Relaxed crystal structures

SiS2 (Ibam), relaxed in HSE06:
{"group": "Ibam", "cell": {"a": 10.922, "b": 6.284, "c": 5.562}, "sites": [["Si", "4a", 0, 0, 0.25], ["S", "8j", 0.1044, 0.182, 0]]}

SiS2 (Pn-3m), relaxed in HSE06:
{"group": "Pn-3m", "origin": 1, "cell": {"a": 15.014}, "sites": [["Si", "24h", 0.1582, 0, 0.5], ["S", "24k", 0.0822, 0.0822, 0.5879], ["S", "24i", 0.25, 0.0768, 0.4232]]}

SiS2 (I-42d), relaxed in HSE06:
{"group": "I-42d", "cell": {"a": 18.389, "c": 14.913}, "sites": [["Si", "16e", -0.0346, 0.1163, 0.0395], ["Si", "8d", -0.0377, 0.25, 0.125], ["S", "16e", -0.0981, 0.025, 0.0809], ["S", "16e", 0.025, 0.1546, 0.1523], ["S", "16e", -0.1001, 0.2102, 0.0152]]}

SiSe2 (I-42d), relaxed in HSE06:
{"group": "I-42d", "cell": {"a": 19.339, "c": 15.993}, "sites": [["Si", "16e", -0.036, 0.1158, 0.0396], ["Si", "8d", -0.0393, 0.25, 0.125], ["Se", "16e", -0.0996, 0.0225, 0.0822], ["Se", "16e", 0.0252, 0.1534, 0.1522], ["Se", "16e", -0.104, 0.2104, 0.0162]]}

GeS2 (I-42d), relaxed in HSE06:
{"group": "I-42d", "cell": {"a": 18.772, "c": 17.424}, "sites": [["Ge", "16e", -0.0355, 0.1159, 0.0383], ["Ge", "8d", -0.0365, 0.25, 0.125], ["S", "16e", -0.1009, 0.0219, 0.0718], ["S", "16e", 0.0273, 0.1505, 0.1397], ["S", "16e", -0.1006, 0.2144, 0.0248]]}

GeS2 (I41/a), relaxed in HSE06:
{"group": "I4_1/a", "origin": 1, "cell": {"a": 13.876, "c": 11.517}, "sites": [["Ge", "16f", -0.0176, 0.1614, 0.059], ["S", "16f", -0.128, 0.0528, 0.1095], ["S", "16f", 0.0796, 0.1905, 0.2082]]}

GeS2 (P21/c), relaxed in HSE06:
{"group": "P2_1/c", "cell": {"a": 6.819, "b": 16.422, "c": 13.399, "beta": 91.91}, "sites": [["Ge", "4e", 0.1513, 0.1516, 0.2794], ["Ge", "4e", 0.172, 0.0007, 0.7796], ["Ge", "4e", 0.3289, 0.1592, 0.7226], ["Ge", "4e", 0.3481, 0.6876, 0.2205], ["S", "4e", 0.0925, 0.6693, 0.1158], ["S", "4e", 0.1461, 0.0271, 0.2149], ["S", "4e", 0.1516, 0.2398, 0.154], ["S", "4e", 0.2266, 0.1133, 0.8687], ["S", "4e", 0.2751, 0.0465, 0.6336], ["S", "4e", 0.3489, 0.6009, 0.3474], ["S", "4e", 0.353, 0.6872, 0.7828], ["S", "4e", 0.4077, 0.1689, 0.384]]}

GeS2 (Fdd2), relaxed in HSE06:
{"group": "Fdd2", "cell": {"a": 10.952, "b": 22.795, "c": 8.321}, "sites": [["Ge", "8a", 0, 0, 0], ["Ge", "16b", 0.1389, 0.1369, 0.0179], ["S", "16b", 0.0438, 0.0718, 0.1723], ["S", "16b", 0.1634, -0.0246, -0.1439], ["S", "16b", 0.0898, 0.1284, -0.2408]]}

GeS2 (I41/acd), relaxed in HSE06:
{"group": "I4_1/acd", "origin": 1, "cell": {"a": 11.701, "c": 18.779}, "sites": [["Ge", "32g", 0.1257, 0.0781, 0.0645], ["S", "16e", 0.25, 0.1836, 0.125], ["S", "16d", 0, 0, 0.1391], ["S", "32g", 0.0481, 0.2194, 0.001]]}
